Relaxed structures from a DFT study of a Si vacancy near the interface of SiO2 on Si(111)

They can include metastable forms and reference structures, such as a clean host or a free molecule. Learned potentials proposed many of the starting structures, and made any amorphous part.

A periodic cell (H6O85Si181), relaxed in r2SCAN:
272
Lattice="11.5491 0 0 0 13.3358 0 -0.2515 0.7446 30.4363" pbc="T T T"
Si 9.549 3.635 0.582
Si 7.62 0.2 0.655
Si 11.453 0.288 0.67
Si 0.033 6.909 0.717
Si 3.771 6.94 0.72
Si 1.866 10.271 0.72
Si 9.591 10.279 0.655
Si 5.606 10.353 0.659
Si 3.789 0.391 0.788
Si 1.959 3.458 0.764
Si 5.684 3.598 0.826
Si 7.619 6.863 0.838
Si 7.594 9.179 1.331
Si 7.656 2.46 1.402
Si 11.463 2.504 1.449
Si 1.858 12.517 1.432
Si 1.905 5.73 1.472
Si 9.615 5.819 1.485
Si 11.494 9.142 1.476
Si 3.772 9.153 1.518
Si 5.683 12.524 1.513
Si 9.558 12.48 1.477
Si 5.669 5.818 1.58
Si 3.829 2.5 1.763
Si 7.636 9.145 3.748
Si 7.666 2.454 3.795
Si 11.489 2.472 3.827
Si 1.894 5.759 3.841
Si 9.606 5.792 3.841
Si 11.495 9.125 3.834
Si 1.867 12.477 3.812
Si 9.569 12.466 3.837
Si 5.708 5.805 3.914
Si 3.803 9.128 3.871
Si 5.711 12.477 3.868
Si 3.814 2.468 4.052
Si 9.574 1.351 4.628
Si -0.039 4.678 4.647
Si 7.665 4.681 4.607
Si 1.87 7.994 4.613
Si 9.554 8.027 4.601
Si 7.642 11.343 4.614
Si 3.781 11.358 4.64
Si 11.496 11.351 4.615
Si 1.846 1.339 4.665
Si 5.765 1.345 4.684
Si 3.8 4.703 4.727
Si 5.743 8.035 4.653
Si 1.864 1.32 7.023
Si 5.76 1.327 7.028
Si 9.582 1.338 6.994
Si -0.031 4.668 7.001
Si 7.68 4.675 6.972
Si 1.884 7.983 6.973
Si 5.761 8.007 7.023
Si 9.58 8.008 6.981
Si -0.049 11.334 6.978
Si 3.798 11.333 7.005
Si 7.659 11.326 6.985
Si 3.817 4.68 7.055
Si -0.063 0.207 7.8
Si 3.811 0.22 7.792
Si 7.673 0.204 7.794
Si 1.885 3.551 7.788
Si 5.764 3.561 7.773
Si 9.588 3.563 7.78
Si -0.044 6.89 7.783
Si 3.815 6.903 7.798
Si 7.686 6.88 7.824
Si 1.863 10.2 7.758
Si 5.732 10.227 7.799
Si 9.582 10.223 7.791
Si 1.902 3.54 10.132
Si 5.785 3.549 10.117
Si 9.607 3.555 10.138
Si 3.826 6.872 10.149
Si 1.858 10.171 10.112
Si 7.67 13.531 10.148
Si -0.02 6.871 10.154
Si 7.722 6.858 10.213
Si 5.738 10.203 10.164
Si 9.591 10.216 10.165
Si -0.057 13.529 10.16
Si 3.819 13.539 10.157
Si -0.031 2.433 10.894
Si 7.694 2.42 10.917
Si 3.853 2.457 10.882
Si 1.902 5.749 10.94
Si 5.756 5.758 10.926
Si 3.787 9.09 10.913
Si 1.875 12.385 10.873
Si 9.669 5.738 11.04
Si -0.059 9.077 10.982
Si 7.676 9.101 10.958
Si 5.746 12.423 10.954
Si 9.566 12.432 10.992
Si 0.013 2.421 13.232
Si 3.876 2.472 13.223
Si 1.877 12.329 13.209
Si 7.721 2.412 13.269
Si 1.926 5.711 13.307
Si 5.791 5.742 13.278
Si 3.769 9.058 13.259
Si 7.689 9.087 13.323
Si 5.748 12.412 13.32
Si -0.079 9.049 13.37
Si 9.547 12.444 13.371
Si 9.79 5.671 13.455
Si 1.958 1.247 13.777
Si 5.764 1.337 14.029
Si 7.752 4.643 13.993
Si 5.723 7.984 13.97
Si 3.805 11.268 14.035
Si 9.652 1.363 14.131
Si 3.865 4.675 14.146
Si 1.865 7.919 14.114
Si -0.086 11.302 14.084
Si 9.547 7.91 14.215
Si 7.638 11.293 14.217
Si 0.222 4.47 14.374
Si 1.963 1.232 16.048
Si 7.668 4.678 16.303
Si 5.594 8.046 16.281
Si 5.716 1.359 16.371
Si 3.675 11.242 16.373
Si 11.351 11.336 16.441
Si 9.733 1.614 16.51
Si 1.655 7.785 16.475
Si 3.732 4.715 16.566
Si 9.392 7.895 16.617
Si 7.566 11.354 16.635
Si 1.7 3.428 16.78
Si 3.801 13.497 17.044
Si 0.077 13.621 17.044
Si 1.677 10.121 17.1
Si 5.755 3.59 17.178
Si 7.32 6.797 17.194
Si 7.702 13.741 17.156
Si 9.787 4.086 17.313
Si 11.207 6.521 17.256
Si 3.753 7.021 17.318
Si 9.483 10.147 17.349
Si 5.533 10.158 17.305
O 1.176 3.138 18.363
H 3.718 13.537 18.522
O 0.593 0.506 18.611
O 6.808 6.441 18.75
O 1.667 10.236 18.731
O 7.468 0.598 18.775
O 6.025 3.843 18.792
O 4.089 7.408 18.917
O 5.204 9.822 18.913
O 9.714 4.014 18.961
O 9.578 10.038 19.003
Si 1.113 1.841 19.377
Si 0.038 6.726 19.573
Si 6.446 5.141 19.678
Si 4.508 8.684 19.872
H 1.05 5.738 20.013
O 0.567 8.21 20.033
O 2.552 1.56 20.071
Si 1.583 9.478 20.147
O 7.921 11.734 20.109
O 10.123 6.323 20.236
Si 8.027 13.344 20.153
Si 9.406 4.858 20.327
O 9.555 13.803 20.339
Si 8.873 10.456 20.396
O 7.806 4.864 20.501
O 0.082 2.027 20.608
O 3.106 9.121 20.562
O 5.201 5.342 20.706
O 7.974 9.271 21.018
O 5.527 8.46 21.139
O 1.043 10.55 21.214
O 7.187 0.603 21.362
Si 10.701 0.931 21.368
O 4.736 1.519 21.468
O 9.985 10.836 21.487
Si 3.141 1.717 21.568
O 9.974 4.153 21.639
O -0.028 12.94 21.79
Si 6.717 9.146 22.033
Si -0.121 11.336 21.988
O 2.741 3.197 22.103
Si 5.97 0.94 22.329
Si 5.137 5.522 22.314
O 1.374 6.936 22.595
O 6.315 10.608 22.6
O 2.557 0.647 22.661
O 10.112 1.739 22.651
O 6.611 6.081 22.653
O 3.916 6.496 22.781
Si 10.418 3.317 22.927
H 0.568 7.299 22.968
O 5.517 12.971 23.138
O 0.422 3.517 23.197
O 5.06 4.144 23.159
O 6.51 2.005 23.402
O 7.157 8.38 23.413
Si 1.983 3.517 23.509
O 0.008 10.961 23.541
Si 2.526 6.448 23.63
Si 6.025 11.612 23.825
Si 7.046 6.869 23.979
O 2.378 4.927 24.133
Si 5.947 3.278 24.191
O 9.699 3.886 24.246
Si 2.248 0.802 24.262
O 2.359 2.378 24.591
O 8.439 6.273 24.59
O 0.738 13.687 24.578
O 7.206 4.037 24.826
O 4.817 11.1 24.759
O 7.304 11.863 24.809
H 9.853 13.161 24.841
O 2.296 10.911 24.936
O 5.814 6.629 25.027
O 2.371 7.287 25.012
Si 0.707 10.669 24.956
Si 8.632 4.723 25.096
O 3.302 13.303 25.161
O 0.529 9.114 25.306
O 5.008 2.859 25.432
Si 3.541 11.74 25.515
Si 11.115 13.163 25.575
O 0.028 11.665 26.033
Si 1.436 8.033 26.096
Si 7.525 12.046 26.411
Si 5.721 6.332 26.62
O 9.047 4.676 26.659
O 7.513 13.609 26.822
O 10.961 0.753 26.879
O 0.316 7.189 26.933
O 8.919 11.343 26.863
Si 5.104 3.308 26.98
O 5.789 4.778 27.048
O 7.017 7.117 27.138
O 3.767 11.586 27.118
O 4.339 6.887 27.213
O 2.419 8.67 27.219
O 6.355 11.319 27.225
O 3.65 3.369 27.649
O 5.962 2.212 27.786
O 10.96 3.226 27.836
O 10.613 9.425 27.788
O 1.583 1.806 27.906
O 8.541 2.413 27.875
Si 9.431 3.746 27.93
Si 7.326 1.383 27.984
Si -0.019 1.718 28.027
Si 3.74 8.153 28.001
O 4.848 9.319 27.978
Si 4.994 10.925 27.96
O 9.449 7.101 28.075
Si 10.888 7.835 28.062
Si 9.292 10.332 28.073
Si 7.954 7.683 28.288
O 8.053 9.296 28.263
Si 2.696 2.648 28.717
O 9.224 4.483 29.36
O 9.465 11.167 29.444
O 11.104 1.092 29.459
O 0.004 7.638 29.516
O 3.414 7.718 29.512
O 5.054 11.412 29.494
O 7.319 14.047 29.452
O 3.517 1.572 29.622
O 1.977 3.808 29.608
O 7.269 7.245 29.667
H 1.641 10.964 29.664
H 5.269 4.357 29.782

A periodic cell (H6O85Si181), relaxed in r2SCAN:
272
Lattice="11.5491 0 0 0 13.3358 0 -0.2515 0.7446 30.4363" pbc="T T T"
Si 9.542 3.611 0.5
Si 7.621 0.193 0.629
Si 11.436 0.259 0.703
Si 1.957 3.426 0.702
Si 0.031 6.879 0.711
Si 3.747 6.924 0.728
Si 9.584 10.231 0.677
Si 1.846 10.257 0.729
Si 5.603 10.305 0.707
Si 3.783 0.368 0.765
Si 5.663 3.582 0.799
Si 7.621 6.83 0.836
Si 7.645 2.456 1.365
Si 11.451 2.496 1.41
Si 7.584 9.139 1.359
Si 1.849 12.504 1.437
Si 1.892 5.694 1.466
Si 9.611 5.781 1.466
Si 3.742 9.134 1.538
Si 11.487 9.111 1.495
Si 9.535 12.448 1.476
Si 5.678 12.507 1.487
Si 5.653 5.801 1.563
Si 3.81 2.48 1.736
Si 7.627 2.459 3.766
Si 11.45 2.481 3.798
Si 1.849 5.756 3.836
Si 9.567 5.779 3.828
Si 7.592 9.128 3.765
Si 11.456 9.12 3.85
Si 1.829 12.482 3.814
Si 5.673 12.481 3.846
Si 9.525 12.459 3.831
Si 5.659 5.801 3.902
Si 3.75 9.13 3.884
Si 3.765 2.471 4.029
Si 9.532 1.354 4.599
Si 7.617 4.68 4.594
Si 11.466 4.676 4.646
Si 1.823 7.991 4.627
Si 9.512 8.014 4.603
Si 7.595 11.339 4.599
Si 3.741 11.368 4.636
Si 11.455 11.357 4.616
Si 1.796 1.351 4.657
Si 5.719 1.352 4.659
Si 3.748 4.702 4.722
Si 5.682 8.028 4.654
Si 5.69 1.345 7.006
Si 1.793 1.35 7.021
Si 9.518 1.354 6.967
Si 7.602 4.687 6.962
Si 11.448 4.685 6.999
Si 1.814 8.004 6.987
Si 5.667 8.017 7.023
Si 9.51 8.012 6.981
Si 7.594 11.334 6.961
Si 3.736 11.361 6.998
Si 11.439 11.362 6.981
Si 3.732 4.695 7.053
Si 7.603 0.216 7.755
Si 11.416 0.242 7.809
Si 3.738 0.25 7.789
Si 1.802 3.575 7.815
Si 5.677 3.579 7.759
Si 9.514 3.576 7.759
Si 3.723 6.909 7.827
Si 7.592 6.899 7.802
Si 11.438 6.906 7.789
Si 1.802 10.234 7.762
Si 5.664 10.247 7.778
Si 9.517 10.237 7.768
Si 5.665 3.579 10.101
Si 9.5 3.583 10.112
Si 1.789 10.232 10.12
Si 5.659 10.243 10.134
Si 9.513 10.243 10.136
Si 7.582 13.549 10.101
Si 3.726 0.254 10.16
Si 11.402 0.255 10.179
Si 1.785 3.584 10.172
Si 3.698 6.889 10.192
Si 7.585 6.899 10.179
Si 11.437 6.907 10.16
Si 7.578 2.438 10.847
Si 3.738 2.503 10.911
Si 5.637 5.779 10.938
Si 9.526 5.789 10.949
Si 3.719 9.132 10.892
Si 7.589 9.141 10.929
Si 1.785 12.453 10.903
Si 5.656 12.463 10.927
Si 11.396 2.496 10.961
Si 1.765 5.776 11.043
Si 11.421 9.127 10.962
Si 9.476 12.458 10.954
Si 7.575 2.433 13.176
Si 3.711 9.132 13.228
Si 3.738 2.536 13.263
Si 11.369 2.529 13.329
Si 5.608 5.766 13.298
Si 9.533 5.772 13.314
Si 7.588 9.143 13.291
Si 11.405 9.129 13.341
Si 1.766 12.453 13.252
Si 5.648 12.468 13.291
Si 9.436 12.46 13.322
Si 1.707 5.757 13.463
Si 1.795 1.387 13.875
Si 7.582 4.642 13.941
Si 5.642 1.383 14.018
Si 5.643 8.017 13.961
Si 3.707 11.347 14.015
Si 9.465 1.362 14.087
Si 1.816 8.029 14.089
Si 9.473 7.988 14.12
Si 11.364 11.378 14.087
Si 3.687 4.722 14.236
Si 7.533 11.339 14.185
Si 11.309 4.653 14.441
Si 1.826 1.408 16.159
Si 7.831 4.333 16.214
Si 5.754 7.952 16.271
Si 5.59 1.396 16.362
Si 9.344 1.676 16.426
Si 1.908 8.138 16.432
Si 3.731 11.338 16.353
Si 11.276 11.475 16.445
Si 9.479 7.953 16.498
Si 7.527 11.37 16.601
Si 3.756 4.768 16.674
Si 3.692 13.576 17.035
Si -0.111 0.483 17.076
Si 5.81 3.607 17.139
Si 11.395 4.792 17.115
Si 7.574 6.593 17.075
Si 1.727 10.403 17.11
Si 7.514 13.702 17.175
Si 1.819 3.465 17.324
Si -0.008 7.128 17.264
Si 5.588 10.127 17.252
Si 9.447 10.168 17.306
Si 3.874 7.092 17.363
O 10.437 4.451 18.496
H 3.68 13.592 18.516
O 0.44 0.518 18.644
O 6.98 6.397 18.623
O 6.183 3.795 18.743
O 1.676 10.49 18.743
O 7.368 0.537 18.811
O 1.752 2.895 18.884
O 5.306 9.872 18.876
O 9.53 9.866 18.94
O 4.133 7.498 18.971
Si 1.23 1.55 19.619
Si 6.757 5.077 19.563
Si 0.231 7.148 19.575
H 1.297 6.158 19.876
Si 4.57 8.801 19.875
Si 9.866 4.988 19.966
O 8.064 11.677 20.018
O 8.259 4.758 20.097
O 10.337 6.551 20.116
Si 8.029 13.28 20.145
Si 1.688 9.819 20.203
O 9.51 0.548 20.336
O 0.643 8.572 20.264
O 2.495 0.859 20.353
Si 8.953 10.376 20.364
O 3.209 9.383 20.531
O 5.586 5.331 20.66
O 0.167 1.891 20.774
O 5.564 8.54 21.147
O 8.03 9.294 21.128
O 1.227 10.957 21.247
O 10.461 4.247 21.269
O 10.159 10.737 21.352
O 7.189 13.662 21.436
Si 10.572 0.986 21.466
O 4.773 1.306 21.552
Si 3.175 1.335 21.735
Si -0.103 11.395 22.047
O 2.724 2.851 22.112
Si 6.72 9.223 22.078
O 11.235 12.994 22.098
Si 5.333 5.518 22.247
Si 6.055 0.854 22.413
O 1.494 6.821 22.534
O 9.939 1.994 22.571
O 6.299 10.701 22.595
Si 10.512 3.523 22.712
O 6.755 6.134 22.696
O 4.048 6.436 22.677
H 0.733 7.266 22.915
O 2.685 13.691 22.933
O 5.215 4.123 23.051
O 6.69 2.034 23.295
O 0.459 3.458 23.265
O 5.602 13.04 23.429
Si 2.032 3.362 23.494
Si 2.66 6.325 23.548
O 7.044 8.477 23.501
O 0.026 10.827 23.54
O 9.718 4.342 23.846
Si 6.053 11.587 23.923
O 2.565 4.782 23.98
Si 7.024 6.956 24.05
Si 6.091 3.277 24.11
Si 2.295 0.695 24.477
O 2.379 2.295 24.662
O 8.412 6.439 24.717
O 0.77 13.608 24.742
O 7.325 4.063 24.772
O 4.838 11.049 24.834
O 2.317 10.893 24.945
O 7.368 11.706 24.873
H 9.878 13.056 24.867
Si 8.715 4.851 24.985
O 2.442 7.111 24.968
Si 0.743 10.562 24.952
O 5.776 6.616 25.055
O 0.638 8.988 25.25
O 5.114 2.808 25.311
O 3.321 13.249 25.451
Si 3.56 11.654 25.62
Si 11.111 13.026 25.649
O 0.019 11.508 26.045
Si 1.53 7.904 26.05
O 9.245 4.631 26.502
Si 7.57 11.965 26.462
Si 5.736 6.225 26.637
O 7.563 13.539 26.815
Si 5.101 3.197 26.884
O 0.399 7.113 26.934
O 8.972 11.29 26.91
O 5.804 4.656 26.997
O 10.919 13.913 26.976
O 2.529 8.575 27.138
O 7.055 6.961 27.165
O 3.771 11.39 27.204
O 4.379 6.744 27.312
O 6.389 11.27 27.291
O 3.628 3.248 27.524
O 5.906 2.075 27.711
O 8.456 2.463 27.724
O 10.952 3.108 27.804
Si 9.455 3.713 27.827
O 10.662 9.35 27.77
Si 7.326 1.352 27.927
O 1.565 1.707 27.918
O 9.504 7.023 28.047
Si 10.945 7.761 28.042
Si 3.792 8.064 28.014
O 4.952 9.184 28.007
Si 5.046 10.796 28.012
Si -0.035 1.609 28.05
Si 9.337 10.24 28.081
O 8.093 9.201 28.208
Si 8.002 7.589 28.273
Si 2.697 2.589 28.662
O 9.234 4.442 29.27
O 7.378 0.742 29.422
O 11.078 1.041 29.496
O 2.002 3.781 29.543
O 0.028 7.591 29.514
O 3.366 7.716 29.521
O 9.483 11.052 29.467
O 5.073 11.3 29.535
O 3.53 1.55 29.599
O 7.319 7.199 29.668
H 1.614 10.95 29.673
H 5.236 4.347 29.754

A periodic cell (H6O85Si181, charge +1, net moment 1 μB), relaxed in r2SCAN:
272
Lattice="11.5491 0 0 0 13.3358 0 -0.2515 0.7446 30.4363" pbc="T T T"
Si 9.54 3.609 0.489
Si 7.617 0.189 0.616
Si 11.43 0.256 0.692
Si 1.956 3.418 0.686
Si 0.033 6.875 0.701
Si 3.746 6.922 0.716
Si 9.581 10.226 0.667
Si 1.845 10.254 0.719
Si 5.598 10.303 0.698
Si 3.777 0.366 0.753
Si 5.665 3.582 0.787
Si 7.622 6.827 0.829
Si 7.65 2.454 1.361
Si 11.454 2.494 1.407
Si 7.587 9.139 1.361
Si 1.849 12.503 1.434
Si 1.9 5.689 1.464
Si 9.619 5.779 1.465
Si 3.744 9.133 1.537
Si 11.492 9.109 1.492
Si 9.536 12.445 1.473
Si 5.68 12.508 1.486
Si 5.657 5.8 1.561
Si 3.819 2.482 1.729
Si 7.626 2.459 3.759
Si 11.448 2.482 3.792
Si 1.848 5.755 3.831
Si 9.566 5.78 3.823
Si 7.591 9.129 3.762
Si 11.454 9.12 3.844
Si 1.827 12.483 3.808
Si 5.67 12.482 3.841
Si 9.522 12.459 3.825
Si 5.658 5.802 3.897
Si 3.749 9.13 3.879
Si 3.763 2.472 4.019
Si 9.536 1.356 4.6
Si 7.621 4.681 4.595
Si 11.471 4.678 4.647
Si 1.827 7.992 4.629
Si 9.515 8.016 4.606
Si 7.597 11.341 4.602
Si 3.743 11.37 4.637
Si 11.458 11.359 4.617
Si 1.799 1.352 4.658
Si 5.723 1.354 4.658
Si 3.753 4.705 4.724
Si 5.686 8.031 4.657
Si 5.688 1.35 7.003
Si 1.792 1.354 7.02
Si 9.517 1.357 6.966
Si 7.601 4.691 6.961
Si 11.448 4.689 6.998
Si 1.813 8.007 6.987
Si 5.667 8.02 7.022
Si 9.51 8.015 6.981
Si 7.592 11.337 6.961
Si 3.735 11.364 6.997
Si 11.438 11.365 6.98
Si 3.731 4.699 7.053
Si 7.606 0.221 7.758
Si 11.42 0.246 7.813
Si 3.742 0.255 7.793
Si 1.806 3.58 7.82
Si 5.681 3.584 7.764
Si 9.518 3.58 7.764
Si 3.728 6.915 7.832
Si 7.596 6.904 7.807
Si 11.442 6.911 7.795
Si 1.805 10.239 7.767
Si 9.521 10.242 7.773
Si 5.667 10.252 7.782
Si 5.665 3.585 10.104
Si 9.5 3.588 10.114
Si 1.788 10.237 10.123
Si 5.659 10.247 10.137
Si 9.514 10.248 10.138
Si 7.581 13.554 10.102
Si 3.726 0.26 10.161
Si 11.401 0.261 10.181
Si 1.785 3.591 10.175
Si 3.698 6.894 10.195
Si 7.586 6.904 10.182
Si 11.438 6.911 10.163
Si 7.581 2.443 10.853
Si 3.741 2.51 10.917
Si 5.641 5.785 10.945
Si 3.722 9.138 10.898
Si 7.592 9.148 10.936
Si 1.788 12.459 10.91
Si 5.659 12.468 10.933
Si 11.4 2.502 10.968
Si 9.53 5.795 10.956
Si 11.424 9.133 10.968
Si 9.479 12.464 10.96
Si 1.77 5.782 11.052
Si 7.574 2.437 13.18
Si 3.712 9.137 13.233
Si 3.738 2.542 13.267
Si 11.368 2.536 13.334
Si 5.61 5.77 13.305
Si 9.536 5.775 13.319
Si 7.59 9.148 13.296
Si 11.406 9.134 13.347
Si 1.765 12.458 13.258
Si 5.648 12.472 13.295
Si 9.436 12.467 13.327
Si 1.708 5.761 13.469
Si 1.796 1.393 13.881
Si 7.585 4.646 13.945
Si 5.643 1.388 14.023
Si 5.645 8.023 13.967
Si 3.708 11.353 14.022
Si 9.465 1.368 14.092
Si 1.819 8.034 14.095
Si 9.476 7.992 14.126
Si 11.365 11.382 14.093
Si 3.691 4.728 14.245
Si 7.535 11.344 14.193
Si 11.313 4.659 14.451
Si 1.827 1.411 16.164
Si 7.838 4.326 16.217
Si 5.76 7.954 16.277
Si 5.588 1.398 16.366
Si 9.34 1.688 16.431
Si 1.91 8.141 16.437
Si 3.731 11.341 16.359
Si 9.483 7.953 16.502
Si 11.275 11.479 16.451
Si 7.53 11.375 16.608
Si 3.76 4.771 16.681
Si 3.691 13.579 17.041
Si -0.112 0.49 17.08
Si 5.814 3.608 17.143
Si 11.401 4.798 17.129
Si 7.58 6.591 17.078
Si 1.727 10.406 17.116
Si 7.513 13.708 17.181
Si 1.823 3.466 17.333
Si -0.005 7.132 17.271
Si 5.59 10.13 17.258
Si 9.449 10.168 17.311
Si 3.877 7.096 17.368
O 10.438 4.452 18.499
H 3.68 13.596 18.521
O 0.438 0.522 18.645
O 6.983 6.394 18.621
O 6.191 3.793 18.743
O 1.676 10.491 18.746
O 7.366 0.543 18.814
O 1.754 2.894 18.888
O 5.306 9.874 18.878
O 9.532 9.857 18.94
O 4.133 7.501 18.973
Si 1.227 1.55 19.626
Si 6.76 5.076 19.567
Si 0.235 7.15 19.584
H 1.302 6.159 19.878
Si 4.57 8.803 19.88
Si 9.868 4.99 19.973
O 8.069 11.675 19.998
O 8.262 4.759 20.1
O 10.339 6.553 20.119
Si 8.027 13.276 20.145
Si 1.689 9.823 20.209
O 9.505 0.549 20.34
O 0.644 8.576 20.268
O 2.49 0.855 20.356
Si 8.954 10.376 20.363
O 3.209 9.386 20.534
O 5.585 5.331 20.658
O 0.161 1.893 20.775
O 5.565 8.538 21.147
O 8.029 9.298 21.129
O 1.227 10.963 21.249
O 10.467 4.25 21.272
O 10.159 10.743 21.347
O 7.181 13.637 21.438
Si 10.568 0.988 21.47
O 4.77 1.297 21.551
Si 3.173 1.329 21.739
Si -0.105 11.398 22.047
O 2.723 2.845 22.115
Si 6.719 9.226 22.079
O 11.233 12.998 22.102
Si 5.331 5.517 22.245
Si 6.053 0.847 22.412
O 1.489 6.812 22.531
O 9.936 1.998 22.574
O 6.292 10.702 22.592
Si 10.513 3.523 22.715
O 6.752 6.134 22.695
O 4.044 6.434 22.671
H 0.724 7.248 22.913
O 2.683 13.685 22.937
O 5.213 4.121 23.047
O 6.696 2.034 23.28
O 0.459 3.455 23.27
O 5.6 13.043 23.44
Si 2.033 3.358 23.497
Si 2.658 6.321 23.543
O 7.042 8.479 23.502
O 0.021 10.826 23.54
O 9.719 4.346 23.846
Si 6.048 11.585 23.922
O 2.567 4.779 23.982
Si 7.021 6.958 24.047
Si 6.093 3.272 24.099
Si 2.292 0.692 24.479
O 2.379 2.292 24.666
O 8.407 6.44 24.718
O 0.766 13.608 24.744
O 7.323 4.06 24.769
O 4.835 11.046 24.837
Si 0.738 10.558 24.95
O 2.313 10.887 24.945
O 7.365 11.698 24.871
H 9.872 13.049 24.859
Si 8.711 4.852 24.98
O 2.442 7.11 24.962
O 5.772 6.619 25.054
O 5.118 2.792 25.299
O 0.632 8.984 25.25
O 3.315 13.245 25.457
Si 3.554 11.65 25.618
Si 11.105 13.02 25.643
Si 1.53 7.901 26.042
O 0.014 11.504 26.044
O 9.239 4.629 26.499
Si 7.569 11.96 26.456
Si 5.732 6.216 26.631
O 7.565 13.536 26.809
Si 5.098 3.186 26.868
O 0.402 7.106 26.931
O 8.971 11.286 26.907
O 5.793 4.646 26.988
O 10.905 13.905 26.972
O 2.527 8.571 27.134
O 7.054 6.94 27.17
O 3.767 11.384 27.204
O 4.378 6.737 27.315
O 6.391 11.27 27.296
O 3.622 3.235 27.509
O 5.899 2.067 27.706
O 8.451 2.462 27.733
O 10.948 3.103 27.803
Si 9.451 3.71 27.819
O 10.663 9.344 27.771
Si 7.321 1.347 27.917
O 1.557 1.694 27.917
Si -0.045 1.601 28.04
O 9.507 7.015 28.047
Si 10.947 7.755 28.033
Si 3.791 8.061 28.004
O 4.953 9.179 28.008
Si 5.045 10.792 28.004
Si 9.335 10.232 28.071
O 8.092 9.192 28.2
Si 8.004 7.58 28.265
Si 2.693 2.579 28.645
O 9.236 4.44 29.266
O 7.37 0.735 29.416
O 11.07 1.036 29.491
O 2.004 3.772 29.534
O 0.031 7.584 29.51
O 3.363 7.715 29.516
O 9.478 11.041 29.463
O 5.069 11.294 29.532
O 3.526 1.546 29.592
H 5.24 4.345 29.743
O 7.326 7.195 29.668
H 1.612 10.948 29.664
